Relaxed structures from a DFT study of the ligand transfer F* + Sn(acac)2 → acac* + SnF(acac), which hands acac to a top Al atom (originally bonded to 3 O and 3 F) on fluorinated α-Al2O3(0001), with 15.3 F per nm²

They can include metastable forms and reference structures, such as a clean host or a free molecule. Learned potentials proposed many of the starting structures, and made any amorphous part.

A slab (Al42F42O42), relaxed in r2SCAN+rVV10 with the first 28 atoms held:
126
Lattice="12.5758 0 0 -6.2879 10.891 0 0 0 27.5" pbc="T T F"
F 10.91 0.639 6
F 1.387 1.123 6
F 3.873 1.349 6
F 6.419 2.195 6
F 9.472 2.679 6
F -0.618 2.905 6
F 1.928 3.751 6
F 4.981 4.235 6
F 7.466 4.461 6
F -2.563 5.307 6
F 0.489 5.791 6
F 2.975 6.017 6
F 5.521 6.863 6
F -4.002 7.347 6
F -1.516 7.573 6
F 1.03 8.419 6
F 4.082 8.903 6
F 6.568 9.129 6
F -3.462 9.975 6
F -0.409 10.459 6
F 2.077 10.684 6
Al 5.391 1.038 6.824
Al 0.899 2.593 6.824
Al 8.984 4.149 6.824
Al 4.492 5.705 6.824
Al 0.001 7.261 6.824
Al -4.491 8.817 6.824
Al 3.594 10.373 6.824
Al 2.696 0.519 7.153
Al 10.78 2.075 7.152
Al 6.289 3.63 7.153
Al 1.797 5.186 7.153
Al -2.694 6.742 7.152
Al 5.39 8.298 7.153
Al 0.899 9.854 7.153
O 4.28 0.076 8.066
O 6.778 0.556 8.066
O 9.605 0.924 8.066
O -0.212 1.632 8.066
O 2.287 2.112 8.066
O 5.113 2.48 8.066
O 7.873 3.188 8.066
O 10.371 3.668 8.066
O 0.622 4.035 8.066
O 3.382 4.744 8.066
O 5.88 5.224 8.066
O 8.706 5.591 8.066
O -1.11 6.3 8.066
O 1.388 6.78 8.066
O 4.215 7.147 8.065
O 6.975 7.855 8.066
O -3.103 8.336 8.066
O -0.276 8.703 8.066
O 2.483 9.411 8.066
O 4.982 9.891 8.066
O -4.768 10.259 8.066
Al 0.001 0 8.881
Al 8.086 1.556 8.881
Al 3.594 3.111 8.881
Al -0.898 4.668 8.881
Al 7.187 6.224 8.881
Al 2.696 7.779 8.88
Al -1.795 9.335 8.881
Al 5.39 1.037 9.425
Al 0.899 2.594 9.425
Al 8.983 4.149 9.425
Al 4.492 5.705 9.426
Al 0.001 7.261 9.426
Al -4.491 8.817 9.426
Al 3.594 10.372 9.426
O 8.362 0.113 10.242
O 11.188 0.482 10.242
O 1.112 0.961 10.241
O 3.87 1.668 10.241
O 6.697 2.038 10.242
O 9.197 2.517 10.241
O -0.621 3.224 10.242
O 2.206 3.594 10.242
O 4.705 4.073 10.242
O 7.463 4.78 10.242
O -2.286 5.15 10.241
O 0.214 5.628 10.241
O 2.972 6.336 10.241
O 5.799 6.706 10.241
O 8.299 7.184 10.241
O -1.52 7.892 10.241
O 1.307 8.262 10.242
O 3.807 8.74 10.242
O 6.565 9.448 10.242
O -3.184 9.818 10.242
O -0.684 10.296 10.242
Al 2.695 0.519 11.162
Al 10.78 2.074 11.163
Al 6.288 3.63 11.163
Al 1.797 5.186 11.163
Al -2.694 6.742 11.162
Al 5.391 8.298 11.163
Al 0.899 9.853 11.163
Al 0.001 0 11.476
Al 8.085 1.556 11.476
Al 3.594 3.112 11.476
Al -0.898 4.667 11.476
Al 7.187 6.223 11.476
Al 2.696 7.779 11.476
Al -1.796 9.336 11.476
F 7.056 0.401 12.311
F 9.599 1.242 12.31
F -0.485 1.468 12.311
F 2.565 1.957 12.31
F 5.108 2.798 12.311
F 7.599 3.024 12.311
F -1.927 3.513 12.31
F 0.617 4.354 12.311
F 3.108 4.58 12.311
F 6.158 5.068 12.311
F 8.702 5.91 12.31
F -1.383 6.136 12.31
F 1.667 6.624 12.31
F 4.21 7.466 12.31
F 6.701 7.692 12.31
F -2.825 8.18 12.31
F -0.282 9.022 12.311
F 2.21 9.248 12.311
F 5.26 9.736 12.311
F -4.773 10.578 12.311
F -2.282 10.804 12.31

A slab (Al42C10F42H14O46Sn), relaxed in r2SCAN+rVV10 with the first 28 atoms held:
155
Lattice="12.5758 0 0 -6.2879 10.891 0 0 0 27.5" pbc="T T F"
F 10.91 0.639 6
F 1.387 1.123 6
F 3.873 1.349 6
F 6.419 2.195 6
F 9.472 2.679 6
F -0.618 2.905 6
F 1.928 3.751 6
F 4.981 4.235 6
F 7.466 4.461 6
F -2.563 5.307 6
F 0.489 5.791 6
F 2.975 6.017 6
F 5.521 6.863 6
F -4.002 7.347 6
F -1.516 7.573 6
F 1.03 8.419 6
F 4.082 8.903 6
F 6.568 9.129 6
F -3.462 9.975 6
F -0.409 10.459 6
F 2.077 10.684 6
Al 5.391 1.038 6.824
Al 0.899 2.593 6.824
Al 8.984 4.149 6.824
Al 4.492 5.705 6.824
Al 0.001 7.261 6.824
Al -4.491 8.817 6.824
Al 3.594 10.373 6.824
Al 2.695 0.519 7.153
Al 10.781 2.075 7.152
Al 6.288 3.63 7.152
Al 1.797 5.186 7.153
Al -2.694 6.742 7.153
Al 5.391 8.298 7.153
Al 0.899 9.854 7.152
O 4.28 0.076 8.066
O 6.778 0.556 8.065
O 9.605 0.924 8.065
O -0.211 1.632 8.066
O 2.287 2.112 8.065
O 5.113 2.48 8.066
O 7.872 3.189 8.065
O 10.371 3.669 8.065
O 0.622 4.036 8.065
O 3.382 4.744 8.066
O 5.88 5.224 8.066
O 8.706 5.592 8.066
O -1.11 6.3 8.066
O 1.389 6.78 8.066
O 4.215 7.147 8.066
O 6.975 7.855 8.066
O -3.103 8.335 8.066
O -0.277 8.703 8.066
O 2.483 9.411 8.065
O 4.982 9.891 8.066
O -4.768 10.258 8.066
Al 0.001 0.001 8.884
Al 8.085 1.556 8.877
Al 3.594 3.112 8.882
Al -0.896 4.667 8.882
Al 7.186 6.224 8.88
Al 2.695 7.779 8.88
Al -1.797 9.336 8.881
Al 5.39 1.038 9.425
Al 0.9 2.592 9.426
Al 8.983 4.151 9.425
Al 4.492 5.704 9.426
Al 0 7.261 9.426
Al -4.49 8.817 9.426
Al 3.595 10.372 9.425
O 8.36 0.112 10.237
O 11.191 0.479 10.24
O 1.115 0.959 10.239
O 3.871 1.669 10.242
O 6.697 2.039 10.241
O 9.196 2.518 10.236
O -0.622 3.227 10.237
O 2.206 3.594 10.241
O 4.706 4.073 10.243
O 7.462 4.78 10.242
O -2.288 5.151 10.244
O 0.212 5.63 10.242
O 2.972 6.336 10.241
O 5.798 6.705 10.244
O 8.298 7.185 10.244
O -1.519 7.892 10.244
O 1.307 8.262 10.242
O 3.807 8.74 10.242
O 6.564 9.445 10.243
O -3.181 9.816 10.24
O -0.683 10.296 10.241
Al 2.697 0.517 11.164
Al 10.783 2.074 11.153
Al 6.288 3.63 11.163
Al 1.796 5.186 11.162
Al -2.694 6.742 11.163
Al 5.39 8.299 11.162
Al 0.899 9.855 11.159
Al 8.086 1.559 11.47
Al 3.592 3.111 11.479
Al -0.901 4.669 11.481
Al 7.186 6.223 11.475
Al 2.695 7.778 11.474
Al -1.795 9.335 11.476
Al -6.282 10.887 11.485
F 7.06 0.402 12.31
F 9.605 1.231 12.287
F -0.469 1.481 12.291
F 2.563 1.954 12.309
F 5.108 2.799 12.313
F 7.6 3.024 12.309
F -1.928 3.506 12.307
F 0.617 4.355 12.303
F 3.108 4.581 12.31
F 6.16 5.068 12.315
F 8.699 5.91 12.314
F -1.388 6.137 12.314
F 1.667 6.625 12.31
F 4.209 7.468 12.314
F 6.699 7.689 12.316
F -2.825 8.181 12.315
F -0.279 9.024 12.311
F 2.211 9.248 12.31
F 5.258 9.735 12.314
F -4.762 10.563 12.298
F -2.276 10.805 12.309
H 2.785 10.68 14.371
O 10.95 1.401 14.906
H -2.977 6.147 14.924
H 6.027 8.718 14.958
H -4.8 8.819 15.092
C 8.834 0.451 15.202
H 7.775 0.707 15.188
C 9.725 1.658 15.164
Sn 0.181 2.532 15.208
O 0.828 0.358 15.259
C 9.185 2.92 15.405
O -1.389 4.185 15.379
H 8.114 2.986 15.538
C 9.926 4.114 15.457
H 8.123 5.322 15.495
C 9.199 5.419 15.632
C 6.846 8.946 15.647
C -5.872 10.38 16.078
H 2.761 10.789 16.122
H 6.801 8.246 16.48
H -3.178 5.805 16.636
O -0.197 2.162 17.28
C 6.126 10.661 17.332
C -0.392 1.037 17.866
H 5.869 9.817 17.956
H 10.702 1.7 19.237
C 11.652 1.161 19.264
H 11.511 0.196 19.746
H -0.234 1.767 19.855

A slab (Al42C10F42H14O46Sn), relaxed in r2SCAN+rVV10 with the first 28 atoms held:
155
Lattice="12.5758 0 0 -6.2879 10.891 0 0 0 27.5" pbc="T T F"
F 10.91 0.639 6
F 1.387 1.123 6
F 3.873 1.349 6
F 6.419 2.195 6
F 9.472 2.679 6
F -0.618 2.905 6
F 1.928 3.751 6
F 4.981 4.235 6
F 7.466 4.461 6
F -2.563 5.307 6
F 0.489 5.791 6
F 2.975 6.017 6
F 5.521 6.863 6
F -4.002 7.347 6
F -1.516 7.573 6
F 1.03 8.419 6
F 4.082 8.903 6
F 6.568 9.129 6
F -3.462 9.975 6
F -0.409 10.459 6
F 2.077 10.684 6
Al 5.391 1.038 6.824
Al 0.899 2.593 6.824
Al 8.984 4.149 6.824
Al 4.492 5.705 6.824
Al 0.001 7.261 6.824
Al -4.491 8.817 6.824
Al 3.594 10.373 6.824
Al 2.696 0.518 7.153
Al 10.781 2.074 7.153
Al 6.289 3.631 7.153
Al 1.797 5.186 7.153
Al -2.694 6.742 7.153
Al 5.391 8.299 7.152
Al 0.899 9.854 7.152
O 4.281 0.076 8.066
O 6.778 0.557 8.066
O 9.604 0.924 8.066
O -0.211 1.632 8.067
O 2.287 2.112 8.066
O 5.114 2.48 8.066
O 7.872 3.188 8.066
O 10.371 3.668 8.066
O 0.622 4.036 8.066
O 3.382 4.743 8.066
O 5.88 5.223 8.066
O 8.706 5.591 8.066
O -1.11 6.299 8.066
O 1.388 6.78 8.066
O 4.215 7.147 8.065
O 6.975 7.856 8.065
O -3.102 8.336 8.065
O -0.276 8.703 8.066
O 2.482 9.412 8.065
O 4.981 9.892 8.065
O -4.767 10.26 8.066
Al 0.001 0 8.885
Al 8.085 1.556 8.88
Al 3.594 3.111 8.88
Al -0.898 4.668 8.881
Al 7.187 6.224 8.882
Al 2.696 7.78 8.879
Al -1.795 9.335 8.881
Al 5.39 1.037 9.426
Al 0.899 2.592 9.426
Al 8.983 4.15 9.426
Al 4.492 5.704 9.424
Al 0.001 7.261 9.426
Al -4.489 8.817 9.425
Al 3.594 10.374 9.424
O 8.361 0.113 10.243
O 11.188 0.485 10.241
O 1.111 0.963 10.245
O 3.87 1.668 10.242
O 6.696 2.039 10.244
O 9.196 2.518 10.242
O -0.621 3.225 10.243
O 2.205 3.594 10.242
O 4.705 4.072 10.242
O 7.464 4.78 10.245
O -2.286 5.149 10.242
O 0.214 5.629 10.243
O 2.97 6.334 10.24
O 5.8 6.705 10.237
O 8.301 7.183 10.238
O -1.518 7.892 10.241
O 1.308 8.261 10.244
O 3.804 8.739 10.235
O 6.565 9.452 10.235
O -3.182 9.818 10.24
O -0.682 10.297 10.243
Al 5.39 8.301 11.148
Al 2.694 0.517 11.165
Al 10.78 2.075 11.16
Al 6.288 3.633 11.162
Al 1.797 5.186 11.161
Al -2.694 6.742 11.162
Al 0.9 9.853 11.163
Al 8.083 1.557 11.474
Al 3.593 3.109 11.474
Al -0.898 4.668 11.478
Al 7.187 6.228 11.481
Al 2.699 7.778 11.474
Al -1.795 9.336 11.477
Al -6.288 10.89 11.487
F 7.061 0.4 12.315
F 9.597 1.244 12.312
F -0.49 1.469 12.315
F 2.565 1.956 12.312
F 5.107 2.803 12.315
F 7.597 3.024 12.314
F -1.927 3.512 12.312
F 0.617 4.356 12.312
F 3.108 4.578 12.312
F 6.154 5.073 12.31
F 8.701 5.915 12.313
F -1.383 6.137 12.31
F 1.674 6.623 12.316
F 4.219 7.451 12.293
F 6.713 7.717 12.282
F -2.824 8.179 12.305
F -0.28 9.021 12.311
F 2.214 9.245 12.314
F 5.235 9.735 12.288
F -4.769 10.57 12.306
F -2.279 10.805 12.31
H 4.567 5.482 14.312
H 10.782 0.904 14.684
O 6.356 7.184 15.023
O 6.261 10.019 15.044
C 4.315 6.055 15.205
H 3.239 6.219 15.244
C 5.097 7.334 15.204
C 5.031 9.816 15.267
H 3.112 10.827 15.271
C 10.46 0.15 15.402
C 4.437 8.548 15.386
Sn -4.621 8.566 15.431
H 3.367 8.511 15.542
H 4.622 5.459 16.068
H 10.613 0.568 16.401
H 7.963 4.046 16.413
O 8.65 6.637 16.393
C 8.304 4.514 17.34
C 8.004 5.984 17.261
H 9.384 4.368 17.39
O 7.121 8.804 17.396
C 7.055 6.54 18.139
H 7.824 4.026 18.186
C 6.716 7.891 18.198
H 4.909 8.816 18.813
H 6.601 5.884 18.868
C 5.796 8.381 19.278
H 6.291 9.18 19.833
H 5.498 7.591 19.964

A slab (Al42C10F42H14O46Sn), relaxed in r2SCAN+rVV10 with the first 28 atoms held:
155
Lattice="12.5758 0 0 -6.2879 10.891 0 0 0 27.5" pbc="T T F"
F 10.91 0.639 6
F 1.387 1.123 6
F 3.873 1.349 6
F 6.419 2.195 6
F 9.472 2.679 6
F -0.618 2.905 6
F 1.928 3.751 6
F 4.981 4.235 6
F 7.466 4.461 6
F -2.563 5.307 6
F 0.489 5.791 6
F 2.975 6.017 6
F 5.521 6.863 6
F -4.002 7.347 6
F -1.516 7.573 6
F 1.03 8.419 6
F 4.082 8.903 6
F 6.568 9.129 6
F -3.462 9.975 6
F -0.409 10.459 6
F 2.077 10.684 6
Al 5.391 1.038 6.824
Al 0.899 2.593 6.824
Al 8.984 4.149 6.824
Al 4.492 5.705 6.824
Al 0.001 7.261 6.824
Al -4.491 8.817 6.824
Al 3.594 10.373 6.824
Al 2.695 0.519 7.153
Al 10.78 2.074 7.153
Al 6.289 3.63 7.152
Al 1.797 5.187 7.153
Al -2.694 6.742 7.152
Al 5.39 8.299 7.153
Al 0.9 9.854 7.153
O 4.28 0.076 8.066
O 6.778 0.557 8.066
O 9.605 0.924 8.065
O -0.211 1.632 8.066
O 2.287 2.112 8.066
O 5.114 2.48 8.066
O 7.872 3.188 8.066
O 10.371 3.669 8.065
O 0.622 4.036 8.066
O 3.381 4.743 8.066
O 5.88 5.223 8.065
O 8.706 5.592 8.066
O -1.11 6.3 8.066
O 1.388 6.78 8.067
O 4.214 7.147 8.066
O 6.975 7.855 8.065
O -3.103 8.335 8.065
O -0.276 8.703 8.066
O 2.483 9.411 8.066
O 4.981 9.891 8.066
O -4.768 10.259 8.066
Al 0 0 8.886
Al 8.087 1.557 8.881
Al 3.594 3.111 8.88
Al -0.898 4.668 8.882
Al 7.186 6.224 8.879
Al 2.696 7.78 8.883
Al -1.796 9.335 8.879
Al 5.392 1.036 9.424
Al 0.898 2.593 9.425
Al 8.983 4.15 9.425
Al 4.49 5.704 9.425
Al 0.002 7.261 9.426
Al -4.492 8.817 9.425
Al 3.594 10.373 9.426
O 8.361 0.113 10.241
O 11.189 0.483 10.24
O 1.112 0.962 10.242
O 3.871 1.668 10.241
O 6.696 2.039 10.243
O 9.195 2.518 10.239
O -0.621 3.228 10.239
O 2.205 3.593 10.244
O 4.705 4.072 10.243
O 7.463 4.78 10.243
O -2.286 5.152 10.242
O 0.214 5.629 10.244
O 2.97 6.333 10.242
O 5.8 6.704 10.237
O 8.3 7.185 10.242
O -1.519 7.892 10.243
O 1.307 8.26 10.244
O 3.805 8.738 10.238
O 6.564 9.448 10.24
O -3.181 9.816 10.237
O -0.682 10.296 10.242
Al 2.696 0.517 11.152
Al 10.781 2.078 11.159
Al 6.289 3.63 11.162
Al 1.796 5.186 11.163
Al -2.694 6.743 11.163
Al 5.389 8.296 11.155
Al 0.902 9.853 11.165
Al -0.002 0.001 11.489
Al 8.084 1.557 11.476
Al 3.593 3.11 11.475
Al -0.899 4.668 11.478
Al 7.188 6.224 11.473
Al 2.697 7.777 11.481
Al -1.793 9.336 11.473
F 7.057 0.401 12.311
F 9.603 1.244 12.301
F -0.484 1.479 12.303
F 2.566 1.952 12.312
F 5.106 2.8 12.313
F 7.598 3.025 12.311
F -1.931 3.515 12.306
F 0.616 4.354 12.314
F 3.107 4.576 12.316
F 6.157 5.07 12.311
F 8.7 5.915 12.314
F -1.385 6.137 12.313
F 1.668 6.621 12.314
F 4.216 7.451 12.299
F 6.699 7.693 12.303
F -2.823 8.184 12.314
F -0.281 9.023 12.313
F 2.213 9.248 12.31
F 5.243 9.731 12.296
F -4.763 10.56 12.29
F -2.28 10.805 12.308
H 2.342 0.446 14.582
H 5.08 6.06 14.585
O 6.219 10.789 14.81
H -3.309 9.727 15.026
C -5.46 9.934 15.14
O 4.535 8.545 15.21
C -4.065 10.481 15.243
H 0.693 3.466 15.325
Sn 4.105 10.766 15.279
C 5.642 7.95 15.363
C 6.894 8.587 15.413
C 5.571 6.454 15.477
H 6.55 5.989 15.587
H 7.763 7.972 15.605
O 11.053 1.991 15.755
H -0.603 4.369 16.09
C 0.133 3.582 16.258
H 4.941 6.188 16.329
H -3.913 10.831 16.269
C -0.572 2.284 16.535
H 0.82 3.874 17.05
O 4.713 10.488 17.313
C -0.148 1.486 17.616
C 11.886 0.252 17.97
H 0.634 1.88 18.25
H 6.505 9.499 18.957
C 6.063 10.461 19.224
H 0.498 0.163 19.78
H 5.199 10.249 19.856

A slab (Al42C5F41H7O44), relaxed in r2SCAN+rVV10 with the first 28 atoms held:
139
Lattice="12.5758 0 0 -6.2879 10.891 0 0 0 27.5" pbc="T T F"
F 10.91 0.639 6
F 1.387 1.123 6
F 3.873 1.349 6
F 6.419 2.195 6
F 9.472 2.679 6
F -0.618 2.905 6
F 1.928 3.751 6
F 4.981 4.235 6
F 7.466 4.461 6
F -2.563 5.307 6
F 0.489 5.791 6
F 2.975 6.017 6
F 5.521 6.863 6
F -4.002 7.347 6
F -1.516 7.573 6
F 1.03 8.419 6
F 4.082 8.903 6
F 6.568 9.129 6
F -3.462 9.975 6
F -0.409 10.459 6
F 2.077 10.684 6
Al 5.391 1.038 6.824
Al 0.899 2.593 6.824
Al 8.984 4.149 6.824
Al 4.492 5.705 6.824
Al 0.001 7.261 6.824
Al -4.491 8.817 6.824
Al 3.594 10.373 6.824
Al 2.693 0.517 7.157
Al 10.782 2.073 7.156
Al 6.289 3.63 7.15
Al 1.796 5.186 7.152
Al -2.693 6.743 7.152
Al 5.391 8.3 7.152
Al 0.899 9.855 7.151
O 4.277 0.076 8.068
O 6.776 0.557 8.064
O 9.604 0.924 8.065
O -0.207 1.628 8.077
O 2.284 2.106 8.07
O 5.111 2.479 8.064
O 7.872 3.189 8.064
O 10.372 3.668 8.065
O 0.624 4.034 8.064
O 3.383 4.743 8.063
O 5.881 5.224 8.06
O 8.707 5.593 8.062
O -1.11 6.3 8.063
O 1.388 6.781 8.062
O 4.214 7.147 8.062
O 6.974 7.861 8.066
O -3.103 8.34 8.069
O -0.276 8.704 8.063
O 2.483 9.413 8.063
O 4.983 9.891 8.07
O -4.769 10.261 8.078
Al 8.083 1.556 8.877
Al 3.59 3.108 8.874
Al -0.892 4.667 8.881
Al 7.187 6.228 8.869
Al 2.695 7.781 8.875
Al -1.793 9.336 8.878
Al 6.285 10.888 8.909
Al 5.382 1.039 9.428
Al 0.901 2.582 9.439
Al 8.987 4.148 9.42
Al 4.491 5.707 9.416
Al 0.002 7.261 9.42
Al -4.488 8.828 9.436
Al 3.594 10.375 9.424
O 8.359 0.113 10.237
O 11.186 0.479 10.245
O 6.695 2.039 10.239
O 9.191 2.516 10.236
O -0.622 3.224 10.24
O 2.212 3.598 10.233
O 4.716 4.078 10.232
O 7.468 4.781 10.236
O -2.285 5.151 10.235
O 0.212 5.631 10.232
O 2.97 6.338 10.233
O 5.799 6.705 10.226
O 8.302 7.187 10.238
O -1.518 7.896 10.233
O 1.307 8.263 10.236
O 3.804 8.738 10.233
O -0.681 10.296 10.237
O 1.116 0.953 10.288
O 3.869 1.669 10.25
O 6.572 9.453 10.266
O -3.189 9.825 10.273
Al -2.687 6.739 11.149
Al 5.381 8.298 11.145
Al 2.687 0.52 11.233
Al 10.768 2.077 11.162
Al 6.298 3.633 11.154
Al 1.794 5.19 11.153
Al 0.904 9.854 11.156
Al 12.568 0.007 11.532
Al 8.078 1.555 11.471
Al 3.614 3.136 11.452
Al -0.896 4.662 11.479
Al 7.19 6.219 11.455
Al 2.693 7.779 11.468
Al -1.784 9.342 11.466
F 7.049 0.4 12.306
F 9.581 1.242 12.31
F -0.54 1.484 12.314
F 2.61 2.003 12.319
F 5.119 2.813 12.308
F 7.601 3.027 12.307
F -1.951 3.525 12.297
F 0.628 4.363 12.286
F 3.123 4.6 12.295
F 6.164 5.072 12.303
F 8.7 5.926 12.31
F -1.381 6.137 12.302
F 1.664 6.629 12.304
F 4.206 7.454 12.3
F 6.682 7.677 12.285
F -2.796 8.176 12.306
F -0.273 9.017 12.304
F 2.214 9.249 12.305
F 5.215 9.723 12.309
F -2.24 10.809 12.329
O -4.806 10.656 12.52
H -4.198 8.442 13.92
C -4.704 10.536 13.918
H 6.703 8.801 14.306
C -4.845 9.144 14.435
O 0.758 2.771 14.468
H 3.907 2.384 14.645
C 1.763 2.145 14.71
C 1.768 0.655 14.772
H 2.982 3.883 14.996
C 3.041 2.808 15.157
H -4.617 9.124 15.498
H 1.914 0.321 15.796
H 3.183 2.613 16.224

A slab (Al42C10F42H14O46Sn), relaxed in r2SCAN+rVV10 with the first 28 atoms held:
155
Lattice="12.5758 0 0 -6.2879 10.891 0 0 0 27.5" pbc="T T F"
F 10.91 0.639 6
F 1.387 1.123 6
F 3.873 1.349 6
F 6.419 2.195 6
F 9.472 2.679 6
F -0.618 2.905 6
F 1.928 3.751 6
F 4.981 4.235 6
F 7.466 4.461 6
F -2.563 5.307 6
F 0.489 5.791 6
F 2.975 6.017 6
F 5.521 6.863 6
F -4.002 7.347 6
F -1.516 7.573 6
F 1.03 8.419 6
F 4.082 8.903 6
F 6.568 9.129 6
F -3.462 9.975 6
F -0.409 10.459 6
F 2.077 10.684 6
Al 5.391 1.038 6.824
Al 0.899 2.593 6.824
Al 8.984 4.149 6.824
Al 4.492 5.705 6.824
Al 0.001 7.261 6.824
Al -4.491 8.817 6.824
Al 3.594 10.373 6.824
Al 2.695 0.519 7.153
Al 10.78 2.074 7.153
Al 6.289 3.631 7.153
Al 1.797 5.186 7.152
Al -2.694 6.742 7.153
Al 5.39 8.298 7.153
Al 0.899 9.854 7.153
O 4.28 0.076 8.065
O 6.778 0.557 8.067
O 9.605 0.924 8.065
O -0.211 1.632 8.066
O 2.287 2.112 8.065
O 5.114 2.48 8.066
O 7.873 3.188 8.067
O 10.371 3.669 8.065
O 0.623 4.036 8.065
O 3.382 4.743 8.065
O 5.88 5.223 8.066
O 8.706 5.592 8.066
O -1.11 6.3 8.066
O 1.388 6.779 8.065
O 4.215 7.147 8.066
O 6.975 7.855 8.067
O -3.103 8.335 8.066
O -0.277 8.703 8.066
O 2.483 9.411 8.065
O 4.982 9.891 8.066
O -4.768 10.259 8.066
Al 0 0 8.885
Al 8.087 1.556 8.884
Al 3.594 3.112 8.878
Al -0.897 4.667 8.88
Al 7.186 6.224 8.882
Al 2.695 7.78 8.881
Al -1.796 9.336 8.879
Al 5.393 1.038 9.425
Al 0.899 2.593 9.424
Al 8.983 4.15 9.425
Al 4.492 5.705 9.426
Al 0 7.26 9.425
Al -4.493 8.817 9.426
Al 3.595 10.371 9.425
O 8.362 0.113 10.24
O 11.19 0.482 10.238
O 1.115 0.96 10.238
O 3.872 1.669 10.239
O 6.698 2.039 10.246
O 9.196 2.518 10.241
O -0.622 3.23 10.236
O 2.206 3.595 10.241
O 4.707 4.074 10.243
O 7.464 4.781 10.245
O -2.287 5.152 10.243
O 0.213 5.629 10.244
O 2.971 6.334 10.242
O 5.799 6.705 10.242
O 8.299 7.185 10.244
O -1.52 7.891 10.244
O 1.306 8.26 10.239
O 3.806 8.738 10.238
O 6.566 9.448 10.246
O -3.183 9.817 10.24
O -0.684 10.297 10.241
Al 2.696 0.519 11.152
Al 10.781 2.077 11.152
Al 6.292 3.63 11.165
Al 1.796 5.185 11.163
Al -2.695 6.743 11.163
Al 5.389 8.297 11.165
Al 0.899 9.854 11.16
Al 0.001 0.003 11.487
Al 8.089 1.554 11.483
Al 3.597 3.114 11.472
Al -0.899 4.668 11.476
Al 7.184 6.226 11.478
Al 2.696 7.776 11.475
Al -1.795 9.336 11.475
F 7.058 0.399 12.311
F 9.613 1.235 12.3
F -0.469 1.498 12.278
F 2.565 1.959 12.303
F 5.109 2.799 12.312
F 7.605 3.025 12.315
F -1.936 3.516 12.305
F 0.615 4.352 12.313
F 3.106 4.577 12.313
F 6.162 5.068 12.316
F 8.699 5.914 12.319
F -1.387 6.134 12.316
F 1.665 6.623 12.311
F 4.209 7.464 12.308
F 6.703 7.697 12.309
F -2.824 8.182 12.315
F -0.283 9.022 12.311
F 2.207 9.247 12.299
F 5.245 9.74 12.301
F -4.765 10.577 12.307
F -2.283 10.805 12.31
H 1.928 0.989 14.461
H 9.102 4.052 14.664
O 12.101 0.254 14.794
H -4.543 8.037 14.856
C -0.038 1.395 15.186
Sn 3.908 10.208 15.174
C 1.454 1.48 15.309
O 9.615 1.523 15.32
O 5.404 8.507 15.338
H 1.811 2.505 15.398
H 7.134 6.623 15.384
C -0.816 2.507 15.492
C 10.353 2.539 15.463
C 9.644 3.859 15.594
H -0.296 3.428 15.72
C 7.532 7.584 15.716
H -2.251 4.687 15.786
C 6.395 8.483 16.119
H 1.747 0.922 16.204
H 8.901 3.795 16.39
H 8.26 7.433 16.511
O 4.443 10.447 17.233
C 6.498 9.229 17.311
C 5.534 10.101 17.812
H -5.194 9.077 17.916
H 12.028 0.928 19.044
C 5.739 10.732 19.159
H -5.912 10.414 19.635
H 4.893 10.483 19.802
